Relaxed structures from a DFT study of an O vacancy near the interface of monoclinic HfO2(001) on amorphous SiO2

They can include metastable forms and reference structures, such as a clean host or a free molecule. Learned potentials proposed many of the starting structures, and made any amorphous part.

A periodic cell (Hf50O177Si39, charge -2), relaxed in r2SCAN:
266
Lattice="11.4649 0 0 0.1224 11.5557 0 0 0 26.6217" pbc="T T T"
O 10.494 1.844 0.103
O 0.52 4.098 0.06
O 2.866 8.661 0.086
O 7.928 8.847 0.114
O 3.45 11.338 0.08
O 1.157 6.744 0.198
O 6.16 4.191 0.303
O 2.761 2.317 0.496
O 9.633 5.317 0.527
O 0.573 9.326 0.513
O 7.444 0.27 0.612
O 5.441 7.045 0.75
Hf 5.668 11.425 0.721
Hf 3.535 6.804 0.975
Hf 9.983 9.033 0.995
Hf 0.771 2.253 1.24
Hf 7.758 4.509 1.264
Hf 9.11 0.804 1.414
Hf 4.735 3.217 1.403
Hf 0.124 5.604 1.606
Hf 2.403 10.117 1.558
O 3.616 4.918 1.742
Hf 6.812 7.997 1.7
O 1.188 0.333 1.759
O 8.312 2.704 1.803
O 5.865 9.749 1.895
O 10.62 7.372 2
O 5.47 1.456 2.351
O 10.123 10.703 2.386
O 0.909 3.791 2.55
O 7.74 6.183 2.472
O 3.289 8.374 2.559
O 10.807 1.763 2.737
O 8.607 8.684 2.727
O 6.292 4.03 2.828
O 1.687 6.291 2.807
O 3.865 10.987 2.76
O 3.55 2.878 3.222
O 10.322 5.138 3.234
O 8.133 0.575 3.277
O 1.246 9.76 3.261
O 5.874 7.596 3.497
Hf 0.212 0.028 3.663
Hf 7.149 2.318 3.715
Hf 2.622 4.642 3.718
Hf 9.482 6.996 3.746
Hf 4.834 9.376 3.768
Hf 3.975 1.075 4.041
Hf 1.772 7.955 4.146
Hf 8.661 10.318 4.118
Hf 10.859 3.377 4.181
Hf 6.318 5.707 4.212
O 1.935 0.819 4.383
O 8.858 3.058 4.507
O 4.321 5.403 4.481
O 6.65 10.038 4.463
O 11.225 7.572 4.559
O 5.863 1.351 5.023
O 10.548 10.586 5.029
O 1.32 3.666 5.1
O 8.225 5.954 5.127
O 3.646 8.278 5.155
O 11.154 1.499 5.326
O 4.373 10.757 5.34
O 6.611 3.811 5.392
O 2.064 6.11 5.409
O 8.954 8.417 5.383
O 3.592 2.071 5.891
O 1.355 8.997 5.896
O 8.274 11.334 5.91
O 10.506 4.397 5.968
O 5.95 6.619 6.059
Hf 1.591 1.759 6.298
Hf 6.278 10.959 6.333
Hf 8.48 4.089 6.382
Hf 3.917 6.381 6.419
Hf 10.85 8.629 6.365
Hf 9.895 0.448 6.709
Hf 5.316 2.769 6.736
Hf 0.794 5.086 6.82
Hf 3.104 9.673 6.769
Hf 7.663 7.393 6.871
O 2.115 11.465 6.998
O 8.962 2.26 7.132
O 4.388 4.557 7.147
O 6.732 9.169 7.133
O 11.321 6.867 7.231
O 6.219 1.069 7.647
O 10.85 10.304 7.619
O 1.656 3.356 7.709
O 8.583 5.661 7.788
O 4 7.986 7.755
O 0.078 1.312 7.929
O 4.782 10.56 7.919
O 7.016 3.638 8.003
O 2.463 5.921 8.041
O 9.367 8.2 8.046
O 1.928 9.329 8.448
O 8.808 0.096 8.499
O 4.269 2.437 8.521
O 11.162 4.709 8.627
O 6.658 7.032 8.71
Hf 7.887 1.875 8.915
Hf 1.062 11.12 8.858
Hf 3.332 4.227 9.002
Hf 10.257 6.529 9.098
Hf 5.571 8.864 9.105
Hf 4.672 0.586 9.286
Hf 0.161 2.89 9.378
Hf 9.351 9.859 9.362
Hf 7.098 5.227 9.464
Hf 2.593 7.663 9.493
O 2.652 0.348 9.589
O 7.384 9.545 9.736
O 9.634 2.439 9.86
O 5.119 4.824 9.881
O 0.543 7.106 9.916
O 6.559 0.801 10.245
O 11.262 10.108 10.192
O 2.015 3.171 10.299
O 8.987 5.364 10.425
O 4.515 7.523 10.403
O 0.43 0.988 10.543
O 7.338 3.255 10.544
O 2.844 5.554 10.665
O 9.692 7.891 10.741
O 4.306 1.648 11.057
O 2.109 8.797 11.135
O 8.977 10.975 11.105
O 11.254 3.856 11.27
Hf 2.309 1.187 11.506
O 6.756 6.074 11.546
Hf 9.217 3.607 11.591
Hf 7.058 10.352 11.638
Hf 4.732 5.89 11.661
Hf 0.158 8.224 11.694
Hf 3.975 9.456 11.716
Hf 6.129 2.149 11.789
Hf 10.749 11.498 11.819
Hf 1.567 4.572 12.034
O 3.084 11.123 12.241
Hf 8.46 6.988 12.377
O 5.032 3.811 12.53
O 7.69 8.751 12.494
O 1.474 6.841 12.588
O 11.019 9.808 12.711
O 9.651 1.618 12.813
O 2.534 2.861 12.842
O 7.2 0.638 12.89
O 4.057 7.655 12.936
O 7.616 3.044 13.05
O 5.451 10.479 13.042
O 0.721 0.643 13.136
O 9.377 4.888 13.123
O 10.512 7.031 13.188
O 3.292 5.354 13.311
Si 3.988 3.062 13.536
O 4.763 1.551 13.606
Si 8.249 1.671 13.634
Si 2.764 6.877 13.56
O 0.502 4.734 13.69
Si 10.619 5.545 13.947
Si 5.021 0.003 14.204
O 1.612 9.829 14.265
O 8.105 6.852 14.391
Si 0.84 11.282 14.448
O 3.843 3.435 15.067
O 2.355 7.413 15.05
O 3.925 10.992 15.069
O 10.798 11.017 15.056
O 8.193 1.642 15.269
O 6.118 0.197 15.38
Si 1.627 8.785 15.507
O 10.437 5.371 15.564
O 8.963 9.095 15.559
O 1.525 0.411 15.711
Si 8.242 7.635 15.761
O 11.537 8.608 15.918
Si 10.368 9.748 15.977
Si 6.874 1.344 16.206
Si 2.9 11.104 16.287
O 5.983 2.701 16.428
O 6.778 7.838 16.409
Si 4.591 3.547 16.469
O 4.767 5.131 16.742
O 2.428 9.588 16.691
O 9.039 6.895 17.007
Si 10.267 5.853 17.084
O 3.534 2.972 17.545
O 10.271 10.295 17.489
O 3.425 0.308 17.555
O 0.156 6.578 17.606
O 4.572 7.684 17.642
O 7.198 0.756 17.686
Si 6.082 8.298 17.766
Si 4.207 6.12 17.899
O 6.295 9.887 17.871
O 2.629 5.965 18.126
O 10.028 4.684 18.238
Si 3.083 1.67 18.365
O 1.505 1.687 18.693
Si 7.034 11.063 18.699
Si 1.221 6.36 18.787
Si 10.079 10.561 19.049
O 4.995 5.63 19.227
O 6.651 7.685 19.176
O 8.477 10.657 19.345
O 10.741 0.359 19.451
O 3.975 1.703 19.698
Si 10.722 4.378 19.699
O 0.67 5.174 19.744
O 1.378 7.706 19.653
Si 0.389 1.455 19.846
O 10.77 9.366 19.908
O 5.972 11.375 19.881
O 11.026 2.826 19.996
Si 6.141 6.418 20.038
O 7.389 5.45 20.32
Si 0.75 8.914 20.496
O 1.835 10.13 20.454
Si 4.835 0.776 20.689
O 9.803 4.858 20.949
O 1.194 1.002 21.203
O 5.846 1.721 21.511
O 5.45 6.816 21.461
Si 8.33 5.025 21.564
Si 2.21 11.24 21.592
O 3.818 11.539 21.569
O 5.21 4.197 21.98
O 0.562 8.484 22.051
O 7.743 3.609 22.16
Si 6.241 3.01 22.381
Si 5.022 5.704 22.561
O 8.29 6.216 22.685
O 1.721 10.611 23.025
O 3.534 5.845 23.106
Si 0.74 9.34 23.414
O 6.002 5.837 23.84
O 6.054 2.486 23.906
O 10.763 9.83 23.926
Si 7.387 6.625 23.994
O 10.113 0.711 24.327
O 7.089 8.183 24.259
O 11.234 2.991 24.42
O 1.7 4.69 24.365
O 8.268 10.412 24.493
O 3.527 1.452 24.586
Si 3.208 5.198 24.572
O 1.321 8.414 24.597
O 10.7 5.509 24.756
Si 9.795 10.772 24.802
Si 4.801 2.45 24.914
O 4.143 3.915 24.918
Si 0.323 4.368 25.076
Si 11.088 1.612 25.208
O 8.142 6.039 25.301
Si 7.256 9.429 25.313
O 1.122 1.05 25.633
O 3.439 6.249 25.712
O 5.928 10.22 25.724
Si 9.683 6.233 25.783
Si 2.748 1.104 25.975
O 10.131 7.745 25.991
Si 1.365 8.23 26.203
O 5.213 1.858 26.377
O 9.969 10.769 26.411

A periodic cell (Hf50O177Si39, charge +1, net moment 1 μB), relaxed in r2SCAN:
266
Lattice="11.4649 0 0 0.1224 11.5557 0 0 0 26.6217" pbc="T T T"
O 0.529 4.093 0.048
O 10.486 1.85 0.097
O 2.88 8.657 0.091
O 7.933 8.86 0.117
O 3.446 11.332 0.108
O 1.176 6.745 0.211
O 6.122 4.174 0.298
O 2.77 2.306 0.51
O 9.643 5.305 0.548
O 0.586 9.322 0.511
O 7.451 0.277 0.604
Hf 5.682 11.42 0.66
O 5.463 7.025 0.754
Hf 3.551 6.794 0.935
Hf 9.991 9.032 0.969
Hf 0.772 2.248 1.215
Hf 7.736 4.515 1.226
Hf 9.119 0.806 1.389
Hf 4.703 3.203 1.375
Hf 0.127 5.597 1.577
Hf 2.401 10.107 1.554
Hf 6.813 8.02 1.677
O 1.185 0.328 1.783
O 8.295 2.711 1.802
O 3.592 4.916 1.754
O 5.833 9.757 1.894
O 10.628 7.373 2.008
O 5.456 1.462 2.361
O 10.121 10.71 2.4
O 0.902 3.788 2.541
O 7.737 6.186 2.462
O 3.28 8.367 2.573
O 10.804 1.764 2.74
O 8.606 8.689 2.727
O 6.283 4.042 2.819
O 1.657 6.289 2.837
O 3.827 10.973 2.826
O 3.524 2.866 3.228
O 10.321 5.134 3.243
O 8.125 0.574 3.272
O 1.228 9.748 3.276
O 5.878 7.604 3.498
Hf 0.204 0.018 3.649
Hf 7.132 2.31 3.667
Hf 2.607 4.636 3.692
Hf 9.491 6.987 3.703
Hf 4.827 9.37 3.762
Hf 3.963 1.078 4.029
Hf 10.847 3.369 4.146
Hf 1.763 7.951 4.125
Hf 8.66 10.325 4.085
Hf 6.31 5.71 4.159
O 1.924 0.802 4.423
O 8.842 3.044 4.513
O 4.311 5.409 4.476
O 6.645 10.057 4.467
O 11.219 7.578 4.576
O 5.854 1.341 5.033
O 1.292 3.653 5.101
O 8.214 5.941 5.118
O 10.534 10.567 5.051
O 3.632 8.272 5.167
O 11.133 1.483 5.345
O 6.59 3.813 5.385
O 2.05 6.095 5.428
O 8.94 8.402 5.381
O 4.38 10.736 5.414
O 3.58 2.08 5.902
O 1.355 8.996 5.936
O 8.268 11.333 5.919
O 10.483 4.392 5.969
O 5.947 6.623 6.046
Hf 1.577 1.759 6.281
Hf 8.473 4.06 6.345
Hf 10.841 8.638 6.344
Hf 6.29 10.977 6.309
Hf 3.917 6.378 6.364
Hf 9.895 0.428 6.705
Hf 5.307 2.789 6.686
Hf 0.754 5.082 6.784
Hf 7.707 7.341 6.765
Hf 3.089 9.668 6.76
O 6.72 9.134 7.103
O 2.14 11.47 7.061
O 8.95 2.239 7.154
O 4.359 4.573 7.151
O 11.287 6.876 7.249
O 6.176 1.087 7.653
O 1.634 3.377 7.714
O 10.857 10.293 7.654
O 8.568 5.66 7.772
O 3.984 7.963 7.771
O 0.08 1.304 7.956
O 7.003 3.634 8.002
O 2.416 5.945 8.061
O 9.311 8.21 8.061
O 4.788 10.515 8.073
O 8.766 0.059 8.519
O 4.241 2.485 8.51
O 1.982 9.315 8.529
O 11.132 4.721 8.632
O 6.649 7.015 8.671
Hf 7.889 1.862 8.906
Hf 5.675 8.762 8.905
Hf 1.065 11.134 8.879
Hf 3.294 4.262 8.98
Hf 10.208 6.523 9.079
Hf 4.655 0.71 9.249
Hf 0.144 2.912 9.371
Hf 7.092 5.19 9.433
Hf 9.351 9.838 9.373
Hf 2.466 7.582 9.465
O 2.705 0.256 9.67
O 7.276 9.573 9.816
O 9.618 2.424 9.876
O 5.086 4.908 9.885
O 0.512 7.11 9.937
O 11.225 10.145 10.193
O 6.516 0.774 10.275
O 2.008 3.213 10.301
O 8.938 5.363 10.408
O 4.43 7.905 10.409
O 0.462 1.001 10.549
O 7.301 3.259 10.536
O 2.852 5.65 10.664
O 9.666 7.911 10.749
O 4.293 1.686 11.046
O 8.973 10.972 11.15
O 2.087 8.825 11.15
O 11.234 3.869 11.264
Hf 2.309 1.209 11.534
Hf 9.202 3.615 11.595
O 6.702 6.133 11.554
Hf 4.72 5.855 11.692
Hf 0.094 8.226 11.742
Hf 7.125 10.44 11.697
Hf 6.121 2.163 11.812
Hf 10.766 11.542 11.844
Hf 3.846 9.394 11.926
Hf 1.534 4.596 12.039
O 3.071 11.126 12.281
Hf 8.419 6.999 12.427
O 5.009 3.853 12.516
O 7.599 8.766 12.476
O 1.456 6.847 12.595
O 10.999 9.831 12.706
O 9.649 1.654 12.816
O 2.525 2.889 12.841
O 7.221 0.665 12.906
O 7.604 3.065 13.049
O 3.999 7.669 13.028
O 5.449 10.513 13.03
O 0.737 0.631 13.135
O 9.351 4.922 13.105
O 10.489 7.048 13.196
O 3.274 5.356 13.312
O 4.755 1.579 13.585
Si 3.972 3.097 13.559
Si 2.698 6.847 13.628
Si 8.26 1.712 13.671
O 0.468 4.747 13.672
Si 10.585 5.556 13.971
Si 5.024 0.036 14.227
O 1.608 9.796 14.258
O 8.097 6.898 14.397
Si 0.853 11.271 14.464
O 10.802 11.032 15.036
O 3.854 3.467 15.078
O 2.286 7.381 15.097
O 3.931 10.979 15.052
O 8.199 1.675 15.289
O 6.133 0.238 15.368
O 8.953 9.133 15.54
O 10.406 5.372 15.567
Si 1.601 8.786 15.55
O 1.551 0.4 15.701
Si 8.245 7.673 15.791
O 11.512 8.649 15.948
Si 10.345 9.793 16
Si 6.878 1.372 16.241
Si 2.925 11.105 16.304
O 5.982 2.723 16.424
O 6.779 7.845 16.42
Si 4.591 3.57 16.502
O 2.444 9.59 16.69
O 4.771 5.151 16.754
O 9.075 6.939 17.002
Si 10.28 5.868 17.105
O 3.464 0.324 17.54
O 3.526 2.973 17.546
O 10.24 10.366 17.488
O 0.2 6.565 17.569
O 7.19 0.768 17.702
O 4.581 7.699 17.656
Si 6.088 8.312 17.79
Si 4.226 6.134 17.93
O 6.308 9.902 17.858
O 2.651 5.967 18.146
O 10.025 4.717 18.255
Si 3.091 1.671 18.382
O 1.513 1.646 18.692
Si 7.029 11.067 18.721
Si 1.237 6.372 18.789
Si 10.07 10.586 19.069
O 5.034 5.64 19.239
O 6.673 7.702 19.187
O 8.47 10.668 19.364
O 10.733 0.374 19.48
O 1.382 7.735 19.626
O 3.988 1.707 19.704
Si 10.734 4.394 19.715
O 0.672 5.203 19.751
Si 0.396 1.461 19.859
O 10.769 9.368 19.884
O 5.953 11.361 19.887
O 11.053 2.842 19.977
Si 6.176 6.432 20.057
O 7.427 5.471 20.343
Si 0.749 8.928 20.486
O 1.826 10.15 20.458
Si 4.833 0.772 20.705
O 9.827 4.853 20.977
O 1.197 1.02 21.221
O 5.858 1.707 21.519
O 5.479 6.822 21.479
Si 8.352 5.012 21.586
Si 2.205 11.251 21.602
O 3.813 11.548 21.586
O 5.229 4.192 21.973
O 0.555 8.489 22.04
O 7.759 3.593 22.164
Si 6.256 3.002 22.374
Si 5.037 5.696 22.555
O 8.31 6.178 22.738
O 1.714 10.615 23.035
O 3.542 5.83 23.091
Si 0.746 9.333 23.405
O 6.053 2.486 23.908
O 5.991 5.817 23.86
Si 7.381 6.589 24.018
O 10.773 9.805 23.956
O 10.124 0.702 24.323
O 7.107 8.155 24.272
O 11.248 2.984 24.408
O 1.688 4.721 24.355
Si 3.208 5.188 24.548
O 8.274 10.41 24.494
O 3.522 1.424 24.587
O 1.333 8.4 24.592
O 10.677 5.493 24.762
Si 9.803 10.766 24.796
Si 4.794 2.436 24.894
O 4.109 3.889 24.932
Si 0.32 4.367 25.058
Si 11.089 1.612 25.197
Si 7.268 9.414 25.292
O 8.113 6.016 25.36
O 1.118 1.063 25.677
O 3.455 6.234 25.7
O 5.934 10.201 25.712
Si 9.669 6.213 25.791
Si 2.752 1.094 25.978
O 10.125 7.724 26.012
Si 1.38 8.227 26.19
O 5.204 1.837 26.368
O 9.969 10.775 26.419

A periodic cell (Hf50O177Si39, charge +2), relaxed in r2SCAN:
266
Lattice="11.4649 0 0 0.1224 11.5557 0 0 0 26.6217" pbc="T T T"
O 0.528 4.101 0.048
O 10.482 1.858 0.093
O 2.888 8.669 0.09
O 7.936 8.863 0.106
O 3.449 11.339 0.123
O 1.197 6.752 0.222
O 6.116 4.183 0.294
O 2.769 2.315 0.512
O 9.638 5.317 0.544
O 0.592 9.324 0.519
O 7.458 0.287 0.587
Hf 5.692 11.422 0.627
O 5.481 7.033 0.738
Hf 3.569 6.804 0.905
Hf 9.992 9.04 0.959
Hf 0.768 2.257 1.211
Hf 7.729 4.532 1.221
Hf 9.119 0.82 1.381
Hf 4.694 3.213 1.365
Hf 0.125 5.608 1.573
Hf 2.398 10.111 1.562
O 3.582 4.937 1.75
Hf 6.809 8.046 1.672
O 1.181 0.334 1.788
O 8.289 2.726 1.803
O 5.817 9.778 1.891
O 10.629 7.386 2.014
O 5.447 1.474 2.36
O 10.115 10.725 2.399
O 0.894 3.8 2.538
O 7.73 6.203 2.462
O 3.27 8.37 2.58
O 10.798 1.778 2.738
O 8.601 8.706 2.727
O 6.275 4.059 2.814
O 1.625 6.296 2.872
O 3.805 10.974 2.863
O 3.517 2.883 3.22
O 10.307 5.145 3.239
O 8.112 0.585 3.26
O 1.219 9.757 3.294
O 5.869 7.625 3.491
Hf 0.196 0.03 3.646
Hf 7.124 2.322 3.652
Hf 2.604 4.652 3.687
Hf 9.489 7.001 3.696
Hf 4.817 9.382 3.772
Hf 3.953 1.098 4.02
Hf 10.844 3.386 4.136
Hf 6.301 5.73 4.147
Hf 1.754 7.963 4.135
Hf 8.652 10.343 4.077
O 1.91 0.83 4.42
O 8.838 3.042 4.525
O 4.299 5.44 4.474
O 6.633 10.08 4.476
O 11.209 7.59 4.599
O 5.844 1.365 5.036
O 1.282 3.675 5.095
O 8.209 5.957 5.116
O 10.521 10.583 5.06
O 3.616 8.303 5.179
O 11.115 1.5 5.349
O 6.585 3.846 5.375
O 8.933 8.425 5.386
O 2.044 6.121 5.464
O 4.378 10.75 5.463
O 3.563 2.1 5.885
O 8.252 11.377 5.905
O 10.482 4.414 5.969
O 5.94 6.661 6.036
O 1.348 9.004 5.982
Hf 1.563 1.787 6.268
Hf 8.473 4.064 6.332
Hf 10.832 8.662 6.35
Hf 6.29 11.005 6.314
Hf 3.91 6.411 6.367
Hf 9.874 0.452 6.703
Hf 5.285 2.83 6.653
Hf 7.712 7.346 6.744
Hf 0.745 5.109 6.787
Hf 3.075 9.698 6.784
O 2.09 11.477 7.049
O 4.32 4.607 7.13
O 6.724 9.162 7.109
O 8.936 2.255 7.199
O 11.29 6.915 7.29
O 6.142 1.118 7.672
O 1.608 3.408 7.702
O 10.819 10.32 7.673
O 8.583 5.669 7.763
O 3.961 7.996 7.781
O 0.04 1.326 7.949
O 6.991 3.642 7.982
O 2.419 5.994 8.148
O 9.288 8.226 8.088
O 4.765 10.535 8.177
O 4.219 2.55 8.439
O 8.676 0.048 8.52
O 11.11 4.75 8.627
O 6.669 7.015 8.629
O 2.009 9.368 8.639
Hf 7.827 1.867 8.927
Hf 5.666 8.723 8.852
Hf 1.051 11.182 8.881
Hf 3.288 4.298 8.997
Hf 10.216 6.546 9.091
Hf 4.615 0.809 9.232
Hf 0.068 2.927 9.33
Hf 7.13 5.181 9.386
Hf 9.333 9.864 9.369
O 2.648 0.466 9.578
Hf 2.497 7.641 9.56
O 5.097 5.005 9.805
O 9.559 2.39 9.9
O 7.148 9.581 9.917
O 0.542 7.102 10.029
O 11.203 10.183 10.187
O 1.9 3.278 10.271
O 6.373 0.77 10.402
O 8.954 5.346 10.389
O 4.482 7.866 10.398
O 7.239 3.28 10.542
O 0.434 1.053 10.553
O 2.868 5.641 10.779
O 9.683 7.915 10.772
O 4.198 2 10.916
O 8.976 10.992 11.14
O 11.13 3.883 11.225
O 2.109 8.799 11.395
Hf 2.308 1.393 11.463
Hf 4.809 6.093 11.51
O 6.776 6.211 11.476
Hf 9.098 3.588 11.592
Hf 10.644 0.004 11.823
Hf 0.086 8.191 11.805
Hf 7.184 10.403 11.775
Hf 5.941 2.205 11.923
Hf 1.356 4.632 11.975
O 3.203 11.231 11.986
Hf 8.458 6.995 12.433
O 4.937 4.072 12.578
O 7.783 8.806 12.594
O 1.438 6.74 12.704
O 11.054 9.857 12.723
O 9.63 1.614 12.846
O 2.468 3.032 12.796
Hf 3.371 9.561 12.791
O 7.225 0.52 13.035
O 5.43 10.292 12.996
O 0.82 0.628 13.078
O 7.557 2.974 13.061
O 9.248 4.919 13.105
O 3.966 7.461 13.086
O 10.501 6.997 13.207
O 4.827 1.35 13.391
Si 3.715 3.716 13.606
Si 8.234 1.635 13.702
O 0.333 4.624 13.65
Si 2.66 6.725 13.748
O 3.041 5.185 13.824
Si 10.504 5.492 13.989
Si 5.29 11.52 14.132
O 1.695 9.767 14.187
O 8.162 6.894 14.417
Si 0.874 11.318 14.418
O 3.958 10.791 14.832
O 3.978 3.118 15.037
O 10.864 11.069 15.034
O 2.297 7.403 15.166
O 8.172 1.602 15.322
O 6.057 0.166 15.454
O 8.971 9.184 15.536
O 1.67 0.394 15.592
O 10.382 5.356 15.59
Si 1.612 8.787 15.596
Si 8.289 7.701 15.79
O 11.527 8.708 15.912
Si 10.35 9.849 16.006
Si 3.044 11.096 16.18
Si 6.868 1.297 16.296
O 6.81 7.846 16.388
O 6.015 2.663 16.54
Si 4.6 3.462 16.486
O 4.688 5.073 16.612
O 2.491 9.63 16.65
O 9.146 7.012 17.009
Si 10.308 5.893 17.12
O 3.63 0.341 17.354
O 3.506 2.949 17.55
O 0.258 6.57 17.541
O 10.29 10.419 17.486
O 4.608 7.614 17.596
O 7.216 0.674 17.738
Si 6.106 8.248 17.771
Si 4.251 6.043 17.855
O 6.296 9.837 17.887
O 2.685 5.915 18.15
Si 3.15 1.585 18.325
O 10.048 4.753 18.27
O 1.578 1.432 18.634
Si 1.282 6.371 18.784
Si 7.051 10.977 18.757
O 5.135 5.504 19.096
O 6.706 7.606 19.14
Si 10.104 10.563 19.085
O 8.504 10.569 19.368
O 10.734 0.359 19.529
O 4.056 1.579 19.633
O 1.463 7.746 19.594
Si 10.778 4.383 19.708
Si 0.457 1.412 19.827
O 0.681 5.248 19.77
O 10.835 9.335 19.845
O 11.19 2.838 19.856
O 6.004 11.255 19.949
Si 6.207 6.322 19.988
O 7.468 5.394 20.325
Si 0.81 8.918 20.476
O 1.872 10.152 20.457
Si 4.881 0.708 20.71
O 9.858 4.747 20.988
O 1.25 1.024 21.205
O 5.444 6.731 21.367
O 5.897 1.679 21.485
Si 8.382 4.959 21.586
Si 2.24 11.249 21.611
O 3.848 11.538 21.614
O 5.231 4.14 21.958
O 0.597 8.481 22.027
O 7.771 3.561 22.19
Si 6.268 2.963 22.368
Si 5.037 5.656 22.507
O 8.341 6.156 22.707
O 1.726 10.615 23.035
O 3.551 5.804 23.062
Si 0.76 9.329 23.397
O 6.008 5.824 23.793
O 6.044 2.44 23.894
O 10.781 9.801 23.934
Si 7.402 6.582 23.979
O 7.131 8.148 24.246
O 10.136 0.699 24.314
O 11.254 2.988 24.407
O 1.7 4.718 24.357
Si 3.222 5.184 24.529
O 8.286 10.408 24.482
O 3.512 1.42 24.591
O 1.337 8.402 24.594
O 10.691 5.502 24.76
Si 9.815 10.762 24.781
Si 4.789 2.426 24.884
O 4.127 3.887 24.919
Si 0.329 4.37 25.055
Si 11.09 1.615 25.194
O 8.122 6.011 25.329
Si 7.28 9.405 25.27
O 1.115 1.066 25.69
O 3.474 6.24 25.673
O 5.944 10.193 25.693
Si 9.67 6.216 25.781
Si 2.749 1.096 25.986
O 10.132 7.725 26.013
Si 1.388 8.234 26.192
O 5.202 1.839 26.364
O 9.98 10.774 26.406
